Relaxed structures: Fm-3m BaTe(100) on F-43m LiAlSi(110)

6 cells of BaTe(100) on 6 of LiAlSi(110), with [001] along [1-1-2]; the film is strained by +3.1% and −2.8% in the plane and +0.3% along its normal. The learned potential PET-MAD placed the film on the substrate, for up to three pairs of terminations. DFT then relaxed up to 6 Å on each side of the interface, with the rest of the substrate held and the rest of the film rigid, and the same atoms of each slab alone.

The interface (66 Al, 36 Ba, 66 Li, 66 Si and 36 Te atoms), relaxed in r2SCAN+rVV10:
270
Lattice="4.1781 5.9088 0 -16.7125 11.8175 0 0 0 56" pbc="T T F"
Li 0.002 0.161 7.119
Li -8.354 6.07 7.119
Li -4.176 6.07 7.119
Li 0.003 6.07 7.119
Li -12.532 11.979 7.119
Li -8.354 11.979 7.119
Si -6.266 4.47 7.37
Si -2.087 4.47 7.37
Si 2.091 4.47 7.37
Si -14.622 10.379 7.37
Si -10.444 10.379 7.37
Si -6.266 10.379 7.37
Al -4.177 3.345 7.907
Al 0.001 3.345 7.907
Al -12.533 9.253 7.907
Al -8.355 9.253 7.907
Al -4.177 9.253 7.907
Al -12.533 15.162 7.907
Si 0.004 1.431 9.506
Al -6.263 5.857 9.475
Al -2.085 5.857 9.475
Al 2.093 5.857 9.475
Si -8.353 7.339 9.506
Si -4.175 7.339 9.506
Si 0.004 7.339 9.506
Al -14.619 11.766 9.475
Al -10.441 11.766 9.475
Al -6.263 11.766 9.475
Si -12.531 13.248 9.506
Si -8.353 13.248 9.506
Li -2.088 2.922 9.573
Li -10.444 8.831 9.573
Li -6.266 8.831 9.573
Li -2.088 8.831 9.573
Li -14.622 14.739 9.573
Li -10.444 14.739 9.573
Li 0.001 0.005 11.609
Al -4.176 2.965 11.598
Al 0.002 2.965 11.598
Si -6.265 4.444 11.624
Si -2.087 4.444 11.624
Si 2.091 4.444 11.624
Li -8.355 5.914 11.609
Li -4.177 5.914 11.609
Li 0.001 5.914 11.609
Al -12.532 8.874 11.598
Al -8.354 8.874 11.598
Al -4.176 8.874 11.598
Si -14.621 10.353 11.624
Si -10.443 10.353 11.624
Si -6.265 10.353 11.624
Li -12.533 11.823 11.609
Li -8.355 11.823 11.609
Al -12.532 14.783 11.598
Si 0 1.477 13.684
Li -2.089 2.954 13.684
Li 2.089 2.954 13.684
Al -6.267 5.909 13.684
Al -2.089 5.909 13.684
Al 2.089 5.909 13.684
Si -8.356 7.386 13.684
Si -4.178 7.386 13.684
Si 0 7.386 13.684
Li -10.445 8.863 13.684
Li -6.267 8.863 13.684
Li -2.089 8.863 13.684
Al -14.623 11.818 13.684
Al -10.445 11.818 13.684
Al -6.267 11.817 13.684
Si -12.534 13.295 13.684
Si -8.356 13.295 13.684
Li -10.445 14.772 13.684
Li 0 0 15.773
Al -4.178 2.954 15.773
Al 0 2.954 15.773
Si -6.267 4.432 15.773
Si -2.089 4.432 15.773
Si 2.089 4.432 15.773
Li -8.356 5.909 15.773
Li -4.178 5.909 15.773
Li 0 5.909 15.773
Al -12.534 8.863 15.773
Al -8.356 8.863 15.773
Al -4.178 8.863 15.773
Si -14.623 10.34 15.773
Si -10.445 10.34 15.773
Si -6.267 10.34 15.773
Li -12.534 11.818 15.773
Li -8.356 11.818 15.773
Al -12.534 14.772 15.773
Si 0 1.477 17.862
Li -2.089 2.954 17.862
Li 2.089 2.954 17.862
Al -6.267 5.909 17.862
Al -2.089 5.909 17.862
Al 2.089 5.909 17.862
Si -8.356 7.386 17.862
Si -4.178 7.386 17.862
Si 0 7.386 17.862
Li -10.445 8.863 17.862
Li -6.267 8.863 17.862
Li -2.089 8.863 17.862
Al -14.623 11.818 17.862
Al -10.445 11.818 17.862
Al -6.267 11.817 17.862
Si -12.534 13.295 17.862
Si -8.356 13.295 17.862
Li -10.445 14.772 17.862
Li 0 0 19.951
Al -4.178 2.954 19.951
Al 0 2.954 19.951
Si -6.267 4.432 19.951
Si -2.089 4.432 19.951
Si 2.089 4.432 19.951
Li -8.356 5.909 19.951
Li -4.178 5.909 19.951
Li 0 5.909 19.951
Al -12.534 8.863 19.951
Al -8.356 8.863 19.951
Al -4.178 8.863 19.951
Si -14.623 10.34 19.951
Si -10.445 10.34 19.951
Si -6.267 10.34 19.951
Li -12.534 11.818 19.951
Li -8.356 11.818 19.951
Al -12.534 14.772 19.951
Si 0 1.477 22.041
Li -2.089 2.954 22.041
Li 2.089 2.954 22.041
Al -6.267 5.909 22.041
Al -2.089 5.909 22.041
Al 2.089 5.909 22.041
Si -8.356 7.386 22.041
Si -4.178 7.386 22.041
Si 0 7.386 22.041
Li -10.445 8.863 22.041
Li -6.267 8.863 22.041
Li -2.089 8.863 22.041
Al -14.623 11.818 22.041
Al -10.445 11.818 22.041
Al -6.267 11.817 22.041
Si -12.534 13.295 22.041
Si -8.356 13.295 22.041
Li -10.445 14.772 22.041
Li -0.014 0.036 24.145
Al -0.018 2.976 24.146
Si -6.258 4.43 24.119
Si 2.076 4.46 24.131
Li -8.335 5.912 24.126
Al -8.335 8.85 24.13
Si -10.441 10.329 24.068
Si -6.242 10.326 24.08
Si -14.642 10.357 24.104
Li -12.529 11.79 24.077
Li -8.332 11.778 24.08
Al -12.562 14.797 24.106
Al -8.372 14.776 24.117
Si -2.091 4.448 24.165
Li -4.182 5.924 24.176
Li -0.016 5.958 24.204
Al -4.153 8.845 24.164
Al 0 8.861 24.197
Li -10.415 8.756 26.019
Li -10.433 14.641 26.008
Al -6.257 11.769 26.131
Li -14.636 14.714 26.116
Al -6.296 5.881 26.225
Si -8.357 7.351 26.246
Li -6.213 8.851 26.176
Al -10.447 11.702 26.151
Al -14.632 11.753 26.224
Si -12.524 13.18 26.194
Si -8.352 13.165 26.204
Si -0.002 1.438 26.297
Li -2.162 2.972 26.278
Al -2.083 5.885 26.332
Al 2.089 5.902 26.268
Si -4.186 7.344 26.33
Li -2.111 8.866 26.253
Si -0.004 7.346 26.415
Al -12.478 9.248 27.586
Al -8.33 9.344 27.713
Al -12.511 15.091 27.719
Al 0.009 3.316 27.934
Al -4.285 9.177 28.164
Al -4.251 3.298 28.251
Si 2.193 4.441 28.321
Si -6.372 4.525 28.281
Si -10.469 10.37 28.285
Si -6.32 10.544 28.263
Si -10.381 16.124 28.251
Si -2.089 4.518 28.481
Li -12.662 12.003 28.593
Li -10.081 13.103 28.628
Li -4.639 6.27 28.735
Li -6.149 13.177 28.674
Li -16.435 11.922 28.816
Li 0.143 5.916 28.989
Te -5.252 8.304 30.983
Ba -7.518 5.492 31.198
Ba -8.096 10.611 31.184
Te -10.831 12.883 31.299
Te -4.671 3.505 31.43
Te -10.185 7.676 31.404
Ba -12.863 9.862 31.36
Ba -13.492 15.029 31.443
Ba -1.65 2.12 31.464
Ba -2.457 6.527 31.513
Te -15.553 12.101 31.471
Te 0.486 5.083 31.673
Te -7.366 5.684 34.794
Ba -5.281 8.631 34.801
Te -8.019 10.651 34.778
Te -1.69 1.929 34.93
Ba -4.586 3.723 34.903
Te -2.512 6.677 34.937
Ba -10.116 7.702 34.855
Te -12.854 9.764 34.851
Ba -15.606 11.8 34.914
Ba -10.756 12.712 34.854
Te -13.491 14.74 34.91
Ba 0.401 4.857 34.997
Ba -1.74 1.836 38.39
Te -4.525 3.806 38.39
Te 0.349 4.791 38.39
Ba -7.311 5.776 38.39
Ba -2.436 6.76 38.39
Te -10.096 7.745 38.39
Te -5.221 8.73 38.39
Ba -12.881 9.715 38.39
Ba -8.007 10.699 38.39
Te -15.667 11.684 38.39
Te -10.792 12.669 38.39
Ba -13.578 14.639 38.39
Te -1.74 1.836 41.91
Ba -4.525 3.806 41.91
Ba 0.349 4.791 41.91
Te -7.311 5.776 41.91
Te -2.436 6.76 41.91
Ba -10.096 7.745 41.91
Ba -5.221 8.73 41.91
Te -12.881 9.715 41.91
Te -8.007 10.699 41.91
Ba -15.667 11.684 41.91
Ba -10.792 12.669 41.91
Te -13.578 14.639 41.91
Ba -1.735 1.841 45.432
Te -4.526 3.804 45.407
Te 0.349 4.788 45.407
Ba -7.306 5.78 45.432
Ba -2.431 6.765 45.432
Te -10.097 7.743 45.407
Te -5.222 8.728 45.407
Ba -12.876 9.719 45.432
Ba -8.002 10.704 45.432
Te -15.667 11.682 45.407
Te -10.793 12.667 45.407
Ba -13.573 14.643 45.432
Ba -4.523 3.803 48.83
Ba 0.351 4.788 48.83
Ba -10.094 7.742 48.83
Ba -5.219 8.727 48.83
Ba -15.665 11.681 48.83
Ba -10.79 12.666 48.83
Te -1.739 1.834 48.917
Te -7.31 5.773 48.917
Te -2.436 6.758 48.917
Te -12.881 9.712 48.917
Te -8.007 10.697 48.917
Te -13.577 14.636 48.917

The strained slab of Fm-3m BaTe(100) alone (36 Ba and 36 Te atoms), relaxed in r2SCAN+rVV10:
72
Lattice="4.1781 5.9088 0 -16.7125 11.8175 0 0 0 30.72" pbc="T T F"
Te -4.521 3.778 6.593
Te 0.353 4.762 6.593
Te -10.092 7.717 6.593
Te -5.217 8.702 6.593
Te -15.663 11.656 6.593
Te -10.788 12.641 6.593
Ba -1.734 1.808 6.68
Ba -7.305 5.747 6.68
Ba -2.431 6.732 6.68
Ba -12.876 9.686 6.68
Ba -8.002 10.671 6.68
Ba -13.572 14.61 6.68
Te -1.736 1.812 10.103
Ba -4.52 3.781 10.078
Ba 0.354 4.766 10.078
Te -7.307 5.751 10.103
Te -2.433 6.736 10.103
Ba -10.091 7.72 10.078
Ba -5.216 8.705 10.078
Te -12.878 9.69 10.103
Te -8.003 10.675 10.103
Ba -15.662 11.66 10.078
Ba -10.787 12.644 10.078
Te -13.574 14.614 10.103
Ba -1.735 1.812 13.6
Te -4.521 3.781 13.6
Te 0.354 4.766 13.6
Ba -7.306 5.751 13.6
Ba -2.432 6.736 13.6
Te -10.091 7.721 13.6
Te -5.217 8.705 13.6
Ba -12.877 9.69 13.6
Ba -8.002 10.675 13.6
Te -15.662 11.66 13.6
Te -10.788 12.645 13.6
Ba -13.573 14.614 13.6
Te -1.735 1.812 17.119
Ba -4.521 3.781 17.119
Ba 0.354 4.766 17.119
Te -7.306 5.751 17.119
Te -2.432 6.736 17.119
Ba -10.091 7.721 17.119
Ba -5.217 8.705 17.119
Te -12.877 9.69 17.119
Te -8.002 10.675 17.119
Ba -15.662 11.66 17.119
Ba -10.788 12.645 17.119
Te -13.573 14.614 17.119
Ba -1.73 1.816 20.641
Te -4.521 3.779 20.616
Te 0.353 4.764 20.616
Ba -7.301 5.755 20.641
Ba -2.426 6.74 20.641
Te -10.092 7.718 20.616
Te -5.218 8.703 20.616
Ba -12.872 9.695 20.641
Ba -7.997 10.68 20.641
Te -15.663 11.658 20.616
Te -10.789 12.642 20.616
Ba -13.568 14.619 20.641
Ba -4.519 3.779 24.039
Ba 0.356 4.763 24.039
Ba -10.089 7.718 24.039
Ba -5.215 8.703 24.039
Ba -15.66 11.657 24.039
Ba -10.786 12.642 24.039
Te -1.735 1.809 24.127
Te -7.306 5.748 24.127
Te -2.431 6.733 24.127
Te -12.876 9.688 24.127
Te -8.002 10.672 24.127
Te -13.573 14.611 24.127
